Relaxed structures: GaTaO4

In GaTaO4, every Ga atom was replaced by Al or In. Each began in the structure of GaTaO4, and the atoms and the lattice relaxed within its symmetry.

GaTaO4 (P1), relaxed in r2SCAN (VASP):
24
Lattice="-4.6111 0.0367 -4.9759 4.6359 -0.053 -4.9954 4.6782 -5.6588 -0.019" pbc="T T T"
Ta 2.47 -3.894 -8.739
Ta 0.159 -0.953 -8.711
O 5.715 -5.085 -7.876
O 1.307 -2.242 -7.86
O 3.435 -3.528 -7.093
O -1.037 -0.685 -7.112
Ga 4.648 -4.779 -6.173
Ta 2.331 -1.913 -6.116
O 5.923 -3.556 -5.375
O 1.327 -3.531 -5.407
O -3.514 -0.687 -5.369
O 1.079 -0.711 -5.389
O 3.625 -5.108 -4.611
O 8.277 -5.121 -4.645
O -1.261 -2.224 -4.59
O 3.435 -2.219 -4.542
Ga 2.388 -3.97 -3.804
Ga -0.081 -0.906 -3.741
O 5.752 -5.025 -2.929
O 1.201 -2.131 -2.893
O 3.363 -3.524 -2.135
O -1.068 -0.691 -2.035
Ga 4.673 -4.718 -1.355
Ta 2.302 -2.019 -1.387

AlTaO4 (P1), relaxed in r2SCAN (VASP):
24
Lattice="-4.5031 0.0499 -4.893 4.5596 -0.0841 -4.942 4.6131 -5.5652 -0.0442" pbc="T T T"
Ta 2.486 -3.844 -8.61
Ta 0.224 -0.897 -8.594
O 5.705 -4.96 -7.806
O 1.317 -2.231 -7.754
O 3.451 -3.528 -6.971
O -0.971 -0.619 -6.992
Al 4.574 -4.767 -6.082
Ta 2.294 -1.89 -6.009
O 5.803 -3.559 -5.349
O 1.33 -3.527 -5.346
O 1.024 -0.684 -5.298
O -3.453 -0.637 -5.339
O 8.152 -5.062 -4.691
O 3.593 -5.002 -4.553
O -1.201 -2.131 -4.49
O 3.363 -2.253 -4.433
Al 2.426 -3.879 -3.798
Al -0.081 -0.831 -3.689
O 5.626 -4.966 -2.902
O 1.175 -2.056 -2.909
O 3.348 -3.52 -2.127
O -1.019 -0.683 -2.038
Al 4.618 -4.716 -1.362
Ta 2.268 -2.047 -1.411

AlTaO4 (P1), relaxed in PBEsol (VASP):
24
Lattice="-4.5068 0.0453 -4.8918 4.5603 -0.0724 -4.938 4.6055 -5.5537 -0.0389" pbc="T T T"
Ta 2.472 -3.83 -8.606
Ta 0.212 -0.892 -8.587
O 5.687 -4.943 -7.786
O 1.312 -2.226 -7.75
O 3.441 -3.504 -6.967
O -0.982 -0.615 -6.99
Al 4.567 -4.747 -6.076
Ta 2.297 -1.885 -6.011
O 1.32 -3.512 -5.344
O 5.799 -3.536 -5.335
O 1.023 -0.678 -5.298
O -3.453 -0.638 -5.334
O 8.146 -5.042 -4.682
O 3.58 -4.985 -4.544
O -1.207 -2.132 -4.493
O 3.364 -2.239 -4.43
Al 2.402 -3.859 -3.785
Al -0.08 -0.832 -3.692
O 5.626 -4.957 -2.899
O 1.18 -2.067 -2.909
O 3.346 -3.512 -2.117
O -1.019 -0.688 -2.038
Al 4.617 -4.706 -1.354
Ta 2.272 -2.04 -1.4

InTaO4 (P1), relaxed in r2SCAN (VASP):
24
Lattice="-4.8618 0.0056 -5.2285 4.8075 0.015 -5.1743 4.8292 -5.8198 0.0389" pbc="T T T"
Ta 2.412 -3.972 -9.112
Ta 0.032 -1.03 -9.071
O 5.75 -5.309 -8.248
O 1.253 -2.239 -8.207
O 3.389 -3.493 -7.48
O -1.188 -0.823 -7.464
In 4.77 -4.794 -6.44
Ta 2.399 -1.927 -6.427
O 1.357 -3.475 -5.657
O 1.17 -0.715 -5.706
O -3.746 -0.788 -5.571
O 6.182 -3.536 -5.475
O -1.407 -2.386 -4.854
O 3.668 -5.313 -4.794
O 3.558 -2.15 -4.826
O 8.508 -5.219 -4.6
In 2.382 -4.005 -3.875
In -0.036 -1.038 -3.905
O 6.014 -5.126 -3.056
O 1.288 -2.312 -2.83
O 3.439 -3.535 -2.093
O -1.189 -0.721 -2.093
In 4.851 -4.833 -1.273
Ta 2.443 -2.01 -1.307

InTaO4 (P1), relaxed in PBEsol (VASP):
24
Lattice="-4.8538 0.0046 -5.2137 4.8035 0.0227 -5.1633 4.8179 -5.8079 0.0408" pbc="T T T"
Ta 2.406 -3.953 -9.085
Ta 0.024 -1.025 -9.045
O 5.745 -5.296 -8.224
O 1.261 -2.236 -8.186
O 3.389 -3.478 -7.458
O -1.184 -0.818 -7.45
In 4.769 -4.775 -6.421
Ta 2.395 -1.922 -6.418
O 1.17 -0.702 -5.692
O 1.351 -3.461 -5.641
O -3.742 -0.785 -5.555
O 6.172 -3.51 -5.461
O 3.642 -5.32 -4.797
O -1.4 -2.389 -4.839
O 3.557 -2.142 -4.819
O 8.494 -5.21 -4.581
In 2.377 -3.997 -3.862
In -0.03 -1.034 -3.895
O 6 -5.11 -3.048
O 1.29 -2.307 -2.822
O 3.432 -3.523 -2.086
O -1.186 -0.72 -2.087
In 4.837 -4.821 -1.264
Ta 2.437 -1.993 -1.294

AlTaO4 (P1), held on the lattice of GaTaO4, relaxed in r2SCAN (VASP):
24
Lattice="-4.6115 0.0363 -4.9758 4.6364 -0.0534 -4.9954 4.6786 -5.6599 -0.0195" pbc="T T T"
Ta 2.468 -3.875 -8.719
Ta 0.181 -0.897 -8.705
O 5.758 -5.04 -7.916
O 1.311 -2.222 -7.855
O 3.463 -3.605 -7.075
O -0.999 -0.668 -7.072
Al 4.637 -4.846 -6.154
Ta 2.32 -1.918 -6.084
O 1.353 -3.584 -5.405
O 5.907 -3.609 -5.42
O -3.562 -0.673 -5.403
O 1.036 -0.711 -5.372
O 8.287 -5.083 -4.689
O 3.659 -5.084 -4.601
O -1.28 -2.17 -4.551
O 3.397 -2.245 -4.499
Al 2.453 -3.983 -3.855
Al -0.109 -0.846 -3.735
O 5.7 -4.993 -2.913
O 1.175 -2.02 -2.894
O 3.362 -3.583 -2.158
O -1.058 -0.707 -2.05
Ta 2.302 -2.09 -1.422
Al 4.691 -4.791 -1.344

AlTaO4 (P1), held on the lattice of GaTaO4, relaxed in PBEsol (VASP):
24
Lattice="-4.6113 0.0312 -4.9651 4.6358 -0.0461 -4.9843 4.6707 -5.6495 -0.0181" pbc="T T T"
Ta 2.454 -3.865 -8.703
Ta 0.169 -0.896 -8.686
O 5.739 -5.026 -7.884
O 1.308 -2.222 -7.843
O 3.452 -3.581 -7.058
O -1.008 -0.667 -7.058
Al 4.634 -4.831 -6.144
Ta 2.324 -1.92 -6.079
O 1.345 -3.574 -5.393
O 5.904 -3.592 -5.4
O -3.558 -0.676 -5.39
O 1.036 -0.71 -5.365
O 8.28 -5.068 -4.674
O 3.648 -5.071 -4.589
O -1.284 -2.17 -4.548
O 3.4 -2.233 -4.488
Al 2.433 -3.967 -3.836
Al -0.105 -0.848 -3.733
O 5.701 -4.987 -2.91
O 1.179 -2.031 -2.892
O 3.361 -3.577 -2.145
O -1.057 -0.712 -2.046
Ta 2.307 -2.085 -1.41
Al 4.689 -4.783 -1.336
